Relaxed structures: amorphous Si34Se37Te29

A learned potential made each cell by melting and quenching, and DFT then relaxed it at 0 K.

A cell of the glass, with its volume free (37 Se, 34 Si and 29 Te atoms), relaxed in r2SCAN+rVV10:
100
Lattice="14.9386 0 0 0 14.9386 0 0 0 14.9386" pbc="T T T"
Te 2.932 11.694 0.426
Se 13.909 12.354 0.806
Se 7.451 7.214 0.896
Si 2.305 9.216 0.878
Si 8.049 11.209 0.904
Si 13.858 2.509 1.029
Si 5.421 3.304 1.027
Si 5.213 6.784 0.965
Te 8.655 13.63 0.962
Te 9.303 2.751 1.182
Te 13.98 6.344 1.225
Si 14.23 14.565 1.413
Se 12.325 0.877 1.76
Te 1.491 5.218 1.773
Si 0.77 11.647 1.952
Se 4.004 8.36 2.116
Se 4.87 5.046 2.4
Se 0.624 9.43 2.423
Te 10.774 12.586 2.353
Se 5.763 1.586 2.495
Si 0.254 3.274 2.833
Te 10.943 7.628 2.96
Si 7.821 2.31 3.199
Te 7.345 10.584 3.268
Si 0.195 14.584 3.566
Te 1.901 1.512 3.683
Se 1.341 12.617 3.918
Se 11.645 3.817 4.194
Se 7.954 4.343 4.233
Si 9.581 11.32 4.185
Se 8.577 0.6 4.546
Si 13.895 4.017 4.658
Si 11.715 6.038 4.788
Si 10.575 9.307 4.791
Te 12.962 14.638 4.903
Se 14.004 6.263 5.021
Te 4.022 9.329 5.434
Te 4.999 13.57 5.449
Se 12.588 10.002 5.686
Te 2.971 4.762 5.936
Si 6.758 0.369 5.952
Te 1.448 8.539 5.953
Se 9.713 12.432 6.224
Se 9.162 8.367 6.323
Se 5.655 2.314 6.375
Si 7.483 3.68 6.379
Se 14.353 2.781 6.537
Si 10.64 6.669 6.826
Si 11.72 11.637 7.06
Te 13.576 13.333 7.268
Se 9.389 2.953 7.413
Si 2.354 6.7 7.444
Si 1.211 3.832 7.48
Se 7.05 5.576 7.56
Si 5.769 13.046 7.815
Si 4.229 9.794 7.874
Se 7.542 14.501 7.938
Si 9.267 5.166 8.053
Te 6.54 10.672 8.233
Te 12.457 7.452 8.344
Se 2.475 11.223 8.296
Se 1.946 1.998 8.669
Se 0.805 5.667 8.776
Te 4.008 7.622 9.124
Se 11.395 10.786 9.204
Se 12.72 3.907 9.505
Te 4.553 14.116 9.745
Te 10.379 14.812 9.65
Se 9.57 5.621 10.234
Se 14.186 0.668 10.335
Si 11.863 5.956 10.291
Si 3.135 12.118 10.284
Si 10.634 12.493 10.577
Si 2.368 2.769 10.78
Te 4.585 3.968 10.966
Si 13.553 2.697 11.228
Si 12.217 0.065 11.331
Te 8.319 12.076 11.547
Te 1.003 12.453 11.642
Se 4.208 10.583 11.661
Se 2.908 0.84 11.974
Se 7.696 8.161 12.004
Te 0.602 3.936 12.21
Te 12.556 7.073 12.312
Se 12.149 12.932 12.293
Se 11.892 1.926 12.653
Si 4.569 2.2 12.776
Si 2.314 10.761 12.916
Se 7.937 4.716 12.997
Si 8.082 10.111 13.142
Te 6.798 1.11 13.207
Te 1.293 8.538 13.615
Se 4.7 6.55 13.721
Si 7.008 6.707 13.656
Se 6.288 10.806 14.421
Te 12.858 4.412 14.543
Te 0.408 0.958 14.589
Si 7.338 3.174 14.604
Se 3.581 2.852 14.742
Se 9.694 9.992 14.759

A cell of the glass, with its volume free (37 Se, 34 Si and 29 Te atoms), relaxed in r2SCAN+rVV10:
100
Lattice="14.8997 0 0 0 14.8997 0 0 0 14.8997" pbc="T T T"
Se 9.448 12.423 0.117
Si 11.55 11.497 0.248
Se 0.403 14.515 0.186
Se 8.338 4.744 0.281
Si 6.877 6.5 0.396
Te 11.737 1.35 0.805
Te 14.466 4.362 0.937
Te 11.389 9.041 0.861
Te 6.418 1.115 1.054
Si 5.054 13.876 1.076
Te 2.012 1.383 1.21
Se 6.242 11.945 1.41
Si 13.526 14.644 1.637
Si 4.139 6.058 1.712
Te 2.413 10.751 1.666
Se 2.145 7.126 2.111
Te 12.847 12.276 2.208
Si 3.343 14.517 2.533
Si 1.321 5.033 2.609
Te 6.143 7.171 2.716
Te 3.528 3.819 2.755
Si 12.135 2.332 3.111
Si 13.229 4.434 3.136
Se 11.884 6.3 3.212
Te 1.692 12.812 3.349
Si 6.469 0.857 3.575
Se 9.878 2.261 3.558
Si 6.969 12.104 3.575
Te 8.98 10.548 3.651
Te 13.86 0.691 3.96
Se 7.977 14.101 4.118
Se 4.384 0.39 4.42
Se 0.142 4.677 4.548
Se 5.154 11.27 4.678
Se 6.691 2.807 4.802
Si 8.878 3.394 5.249
Se 8.785 5.69 5.206
Si 10.992 6.277 5.329
Si 9.092 9.918 6.11
Se 10.632 13.328 6.273
Se 1.593 0.003 6.42
Te 11.208 8.592 6.411
Se 14.074 11.962 6.441
Se 3.32 3.194 6.515
Si 6.003 10.864 6.768
Te 12.411 4.841 6.859
Se 7.215 8.911 6.917
Se 2.631 11.688 6.944
Se 9.187 2.572 7.375
Si 9.211 11.899 7.405
Se 7.079 12.724 7.515
Si 12.462 13.083 7.624
Te 6.013 5.409 7.682
Se 3.742 8.292 7.685
Si 2.753 1.412 7.777
Se 12.98 0.384 7.935
Si 4.136 10.469 8.137
Si 0.704 11.562 8.125
Si 0.286 0.055 8.3
Te 1.588 5.536 8.302
Si 10.502 4.151 8.377
Si 3.864 4.35 8.438
Te 4.863 0.62 8.91
Se 9.501 6.045 9.131
Si 2.123 7.811 9.181
Te 0.07 9.344 9.206
Se 1.099 1.913 9.308
Se 12.123 11.922 9.579
Si 9.885 12.409 9.583
Se 0.672 13.2 9.723
Te 9.365 14.88 9.673
Si 7.355 5.533 9.796
Se 11.446 2.911 10.079
Si 4.652 2.822 10.155
Se 4.727 11.011 10.275
Te 13.938 6.235 10.949
Se 6.932 7.453 10.975
Te 6.977 3.453 11.178
Se 8.816 11.526 11.391
Te 2.997 7.45 11.489
Si 12.675 4.159 11.554
Te 10.607 8.616 11.756
Si 3.415 9.89 11.825
Te 3.472 2.199 12.347
Te 9.856 0.271 12.38
Te 14.172 2.378 12.498
Si 8.636 7.221 12.534
Te 1.36 11.172 12.518
Te 1.526 4.045 12.715
Si 12.379 7.174 12.711
Si 9.046 4.873 12.937
Si 10.128 12.728 12.875
Se 12.324 12.027 13.062
Se 11.456 5.082 13.412
Se 4.635 9.971 13.753
Se 4.039 13.648 13.94
Si 3.087 11.586 14.296
Se 4.811 5.876 14.436
Se 7.801 8.351 14.354
Te 13.708 8.341 14.503

A cell of the glass, with its volume free (37 Se, 34 Si and 29 Te atoms), relaxed in r2SCAN+rVV10:
100
Lattice="14.8187 0 0 0 14.8187 0 0 0 14.8187" pbc="T T T"
Se 0.657 0.671 0.212
Si 14.114 2.543 0.251
Si 1.801 8.451 0.324
Te 3.441 3.217 0.778
Te 6.135 6.288 0.921
Te 0.247 10.294 0.944
Si 7.647 4.173 1.107
Se 9.882 4.497 1.332
Se 1.88 6.942 2.087
Se 13.874 3.538 2.305
Te 8.229 8.539 2.392
Se 10.487 11.73 2.448
Te 2.489 10.865 2.484
Se 10.908 1.052 2.678
Se 13.862 13.177 2.736
Te 10.75 7.64 3.032
Te 7.253 2.716 3.138
Si 9.766 3.009 3.094
Si 2.784 8.542 3.493
Se 2.532 14.469 3.603
Si 12.597 2.207 3.72
Si 12.185 12.133 3.918
Te 5.177 8.438 4.008
Te 7.35 13.777 4.075
Te 5.282 11.628 4.439
Si 9.325 12.312 4.379
Si 0.436 13.968 4.41
Se 13.012 10.257 4.947
Te 11.15 3.836 5.029
Se 3.27 5.177 5.12
Si 11.012 9.112 5.075
Si 3.33 13.155 5.354
Te 14.074 1.098 5.468
Se 14.275 5.848 5.545
Se 11.055 13.378 5.455
Se 1.732 8.665 5.558
Te 8.833 10.236 5.767
Si 1.618 6.443 6.071
Te 1.087 12.317 6.214
Te 7.518 5.313 6.556
Se 4.169 14.685 6.864
Se 7.727 1.547 7.014
Te 11 7.525 7.053
Si 4.001 5.283 7.31
Si 13.374 6.791 7.452
Se 11.31 0.861 7.807
Te 5.787 6.945 7.961
Se 4.563 3.221 8.082
Si 6.866 3.407 8.053
Se 2.054 5.969 8.294
Te 14.664 8.788 8.378
Se 5.181 11.541 8.368
Si 9.168 0.763 8.616
Te 14.467 2.929 8.783
Se 12.038 11.609 8.843
Si 4.28 13.606 8.869
Te 8.56 13.175 9.039
Se 10.943 4.657 9.143
Si 13.197 5.078 9.118
Si 12.552 1.511 9.619
Si 12.96 9.804 9.949
Se 2.388 13.409 10.145
Se 5.401 0.296 10.178
Se 7.458 3.725 10.259
Te 3.5 8.864 10.296
Si 5.322 10.549 10.444
Si 8.953 2.026 10.571
Te 11.153 8.144 10.644
Se 13.819 14.657 10.573
Si 11.082 2.981 10.705
Si 12.671 12.679 10.763
Se 14.295 6.106 10.87
Te 7.782 9.762 10.856
Si 3.49 0.148 11.442
Si 8.842 13.436 11.512
Te 14.299 10.983 11.732
Se 2.324 2.098 11.765
Te 4.482 5.485 11.934
Se 5.148 11.928 12.226
Se 8.351 0.704 12.345
Si 7.426 11.776 12.438
Si 3.527 7.756 12.61
Te 10.951 12.625 12.588
Si 11.593 3.977 12.709
Si 13.574 5.178 12.817
Se 9.89 5.58 12.958
Se 1.308 7.513 13.109
Si 11.234 7.475 13.09
Te 7.185 7.79 13.195
Se 3.84 14.46 13.666
Se 7.007 3.248 13.918
Se 0.457 4.145 13.912
Si 2.535 1.492 13.967
Te 11.933 1.852 14.001
Si 5.093 4.502 14.174
Se 13.084 6.893 14.254
Se 10.738 9.334 14.327
Te 4.15 9.189 14.605
Se 7.824 11.476 14.679
Si 8.528 9.278 14.763

A cell of the glass, with its volume free (37 Se, 34 Si and 29 Te atoms), relaxed in r2SCAN+rVV10:
100
Lattice="15.0424 0 0 0 15.0424 0 0 0 15.0424" pbc="T T T"
Se 10.849 0.113 0.334
Se 14.051 5.848 0.583
Te 12.784 9.574 0.627
Se 3.095 9.007 0.748
Si 11.776 5.763 0.884
Se 10.712 3.722 0.997
Si 11.178 11.492 1.034
Te 1.707 12.835 0.964
Te 8.664 11.337 1.452
Se 1.755 2.52 1.962
Se 5.363 12.372 2.177
Si 3.229 12.417 2.929
Te 11.233 7.093 2.954
Te 8.575 13.545 3.243
Te 13.846 0.528 3.343
Te 11.876 12.506 3.26
Se 7.626 5.204 3.374
Te 6.324 8.705 3.401
Te 5.449 2.069 3.536
Te 10.797 3.051 3.473
Te 3.104 5.604 3.632
Te 14.41 11.454 3.577
Si 3.119 2.975 3.726
Te 14.961 8.132 3.727
Si 0.332 2.465 3.776
Se 14.135 4.362 3.995
Si 9.826 5.297 4.033
Se 2.77 10.466 4.011
Si 6.238 13.09 4.158
Se 2.782 14.176 4.328
Si 0.629 5.928 4.635
Si 4.892 14.965 4.793
Si 6.789 6.703 4.869
Si 4.789 9.912 4.98
Te 10.054 10.513 5.289
Se 1.839 2.381 5.519
Si 4.667 6.122 5.702
Se 11.048 14.576 5.704
Si 13.26 0.141 5.779
Se 5.84 11.71 5.969
Si 14.133 11.617 6.07
Se 7.999 2.287 6.207
Se 10.111 5.635 6.261
Si 14.744 8.4 6.263
Si 8.292 6.965 6.714
Te 4.064 8.312 6.832
Si 12.097 10.647 6.77
Se 0.617 6.358 6.884
Se 14.608 13.708 6.907
Se 4.82 0.343 7.041
Se 13.426 2.012 7.055
Se 0.714 10.322 7.058
Se 12.649 8.437 7.195
Si 5.972 2.345 7.268
Te 4.291 4.327 7.431
Te 8.666 9.328 7.403
Si 10.939 14.209 7.954
Si 8.593 1.617 8.36
Se 7.238 6.079 8.554
Se 8.758 14.382 8.565
Si 12.196 1.013 8.777
Te 11.549 11.936 8.906
Te 10.537 2.78 9.447
Se 6.701 2.229 9.451
Te 2.294 6.68 9.832
Se 0.277 3.441 9.972
Te 10.803 6.64 10.038
Si 8.35 6.891 10.384
Te 13.558 15.013 10.584
Se 3.831 3.401 10.887
Si 1.917 4.652 11.065
Se 7.778 8.978 11.121
Si 14.678 1.994 11.589
Te 14.159 6.977 11.805
Te 11.824 10.058 11.865
Se 7.329 5.611 12.009
Se 4.985 0.081 12.052
Si 11.763 7.53 12.195
Se 4.323 7.766 12.443
Si 3.608 1.848 12.524
Si 6.583 7.68 12.586
Te 0.909 10.383 12.72
Se 9.807 13.141 12.731
Se 8.414 1.747 12.797
Te 1.392 0.744 12.937
Te 12.94 3.045 13.087
Se 1.576 4.735 13.386
Si 14.361 5.098 13.458
Si 6.363 1.036 13.602
Si 13.589 10.744 13.554
Se 4.529 11.34 13.633
Se 13.545 13.035 13.74
Te 10.352 6.408 13.962
Si 9.048 14.927 13.958
Si 4.74 9.128 14.214
Si 11.365 13.142 14.41
Te 4.824 2.767 14.564
Si 2.505 10.907 14.621
Se 6.869 8.456 14.748
Se 7.095 14.484 15.04

A cell of the glass, with its volume free (37 Se, 34 Si and 29 Te atoms), relaxed in r2SCAN+rVV10:
100
Lattice="14.9929 0 0 0 14.9929 0 0 0 14.9929" pbc="T T T"
Te 5.908 13.694 0.039
Se 2.354 12.297 0.256
Te 7.884 1.485 0.675
Si 9.776 14.759 0.666
Se 6.091 8.093 1.024
Se 3.641 1.902 1.352
Se 10.874 6.691 1.497
Si 5.054 10.066 1.536
Se 9.371 12.695 1.545
Te 11.817 0.651 1.807
Se 12.175 10.144 1.776
Si 7.161 12.988 2.111
Si 2.298 11.656 2.433
Se 3.06 9.482 2.525
Te 1.53 4.679 2.568
Se 5.624 4.789 2.589
Se 14.478 7.426 2.564
Si 12.297 8.04 2.653
Se 0.084 11.97 2.896
Si 5.094 2.586 2.968
Si 7.212 1.605 3.089
Si 2.256 2.332 3.148
Se 6.404 11.078 3.114
Te 0.192 0.946 3.245
Se 12.751 4.08 3.763
Si 14.544 5.522 3.878
Te 3.384 13.201 4.116
Si 0.92 13.689 4.18
Te 7.211 14.394 4.24
Se 8.442 3.045 4.415
Si 7.018 4.841 4.389
Se 8.139 6.821 4.396
Se 3.797 2.196 4.843
Se 11.526 8.008 4.783
Se 5.043 8.69 5.559
Te 11.454 0.983 5.667
Si 12.607 3.223 5.903
Se 14.897 6.263 6.017
Si 6.66 7.163 6.112
Si 13.413 8.012 6.071
Te 14.789 10.103 6.264
Se 5.908 5.031 6.398
Te 14.78 13.561 6.45
Se 11.233 4.665 7.056
Se 11.189 11.753 7.149
Te 1.188 0.783 7.185
Se 6.633 11.795 7.438
Si 5.83 9.64 7.469
Te 14.53 2.998 7.558
Te 8.205 1.073 7.696
Si 12.877 10.353 7.872
Se 7.473 8.13 8.01
Si 10.712 1.162 8.081
Se 12.289 8.14 8.071
Se 3.696 13.694 8.599
Se 4.21 2.295 8.75
Si 11.045 3.35 8.943
Se 4.072 9.936 8.904
Si 5.103 11.966 9.133
Si 11.486 12.509 9.285
Te 3.751 6.295 9.514
Se 11.84 14.792 9.555
Se 13.367 11.339 9.866
Te 7.361 0.191 10.191
Si 3.763 3.929 10.289
Te 9.002 4.036 10.253
Te 0.4 14.788 10.375
Si 5.22 1.473 10.644
Te 9.391 12.022 10.625
Te 12.815 3.739 10.692
Te 14.917 7.567 10.699
Si 2.72 13.864 10.675
Te 10.113 8.235 10.913
Se 1.633 3.795 11.121
Si 1.878 6.09 11.215
Te 6.098 12.351 11.43
Te 2.19 11.54 11.636
Se 5.419 3.44 11.808
Si 10.795 4.46 12.009
Se 3.836 0.328 12.083
Te 5.324 8.53 12.095
Si 9.971 10.251 12.353
Si 4.46 10.875 12.601
Si 10.275 6.606 12.795
Te 0.06 14.299 13.123
Si 0.097 7.464 13.224
Te 10.549 14.727 13.243
Se 11.892 11.079 13.26
Se 2.231 6.683 13.426
Te 7.964 6.054 13.709
Te 14.413 1.878 13.822
Si 7.011 8.386 13.929
Se 13.664 5.873 14.054
Se 8.544 10.096 14.164
Se 14.922 9.444 14.345
Si 12.019 1.442 14.404
Te 10.741 3.609 14.388
Si 11.821 7.191 14.466
Si 12.639 9.418 14.65
Si 4.496 11.614 14.843

A cell of the glass, with its volume free (37 Se, 34 Si and 29 Te atoms), relaxed in r2SCAN+rVV10:
100
Lattice="15.0634 0 0 0 15.0634 0 0 0 15.0634" pbc="T T T"
Te 7.655 0.915 0.396
Se 2.749 1.316 0.528
Se 10.031 3.779 0.463
Se 1.449 5.442 0.535
Se 12.762 6.176 0.516
Te 5.209 7.981 0.73
Se 11.215 0.149 1.069
Se 0.016 14.24 1.14
Te 8.204 12.264 1.202
Te 9.411 8.446 1.485
Si 9.148 14.513 1.805
Si 1.271 0.803 2.21
Si 7.168 7.822 2.363
Te 12.045 11.476 2.383
Si 9.697 10.742 2.543
Se 7.405 5.537 2.561
Si 1.183 6.118 2.703
Te 14.703 2.496 3.043
Te 14.177 7.495 3.216
Te 2.945 7.644 3.678
Se 2.753 15.03 3.704
Te 5.889 1.971 3.804
Se 9.825 3.201 4.123
Te 1.624 4.085 4.097
Se 9.077 14.661 4.088
Te 6.395 9.333 4.231
Si 8.8 5.242 4.39
Si 8.234 1.644 4.619
Se 10.691 6.527 4.628
Si 0.832 8.696 4.583
Si 8.793 10.103 4.62
Se 0.849 10.994 4.581
Te 12.401 13.251 5.727
Te 1.17 14.724 5.743
Si 9.821 8.331 5.782
Si 5.762 0.933 6.107
Se 7.346 5.396 6.121
Se 8.546 11.735 6.222
Se 5.067 13.801 6.204
Se 0.59 8.307 6.819
Si 1.133 10.514 6.796
Se 7.877 1.33 6.868
Te 11.707 9.448 7.049
Si 10.701 11.796 7.004
Te 12.376 2.365 7.092
Si 8.302 7.198 7.177
Si 3.247 14.829 7.151
Se 4.143 1.863 7.412
Se 3.284 10.929 7.499
Te 13.312 14.85 7.801
Te 1.1 3.396 7.894
Se 6.649 8.608 7.918
Te 4.443 5.517 8.26
Se 15.045 11.681 8.392
Si 13.831 3.447 8.846
Se 10.564 12.913 9.013
Te 12.983 5.786 9.127
Si 2.136 12.061 9.11
Se 2.673 14.268 9.296
Te 9.308 6.373 9.352
Se 6.74 11.866 9.469
Si 2.445 4.693 9.592
Si 7.263 7.711 9.93
Te 1.779 7.094 9.994
Si 8.912 11.915 10.222
Si 5.804 5.956 10.323
Te 14.043 1.858 10.801
Si 14.538 6.819 10.886
Se 9.767 9.923 10.918
Se 13.714 8.932 10.972
Se 6.618 3.96 11.054
Te 2.556 10.979 11.352
Te 2.753 3.05 11.541
Si 6.563 12.45 11.684
Si 7.844 8.994 11.784
Se 8.647 13.288 12.045
Se 5.111 14.122 12.16
Se 11.452 4.666 12.276
Se 4.453 6.542 12.292
Si 12.236 2.527 12.421
Si 4.794 4.166 12.425
Se 10.415 1.155 12.58
Se 14.893 5.346 12.599
Se 1.559 14.66 12.585
Si 3.16 13.025 12.673
Te 6.232 10.388 13.127
Te 8.455 6.893 13.156
Si 13.689 9.618 13.206
Te 13.844 12.07 13.376
Si 6.134 6.44 14.038
Te 11.441 9.221 14.108
Se 13.37 2.542 14.433
Se 0.36 8.694 14.42
Si 11.972 4.35 14.489
Si 14.808 6.522 14.529
Si 11.484 11.819 14.657
Si 9.995 1.585 14.818
Te 5.604 4.056 14.785
Si 1.827 14.42 14.839
Se 3.1 12.509 14.898
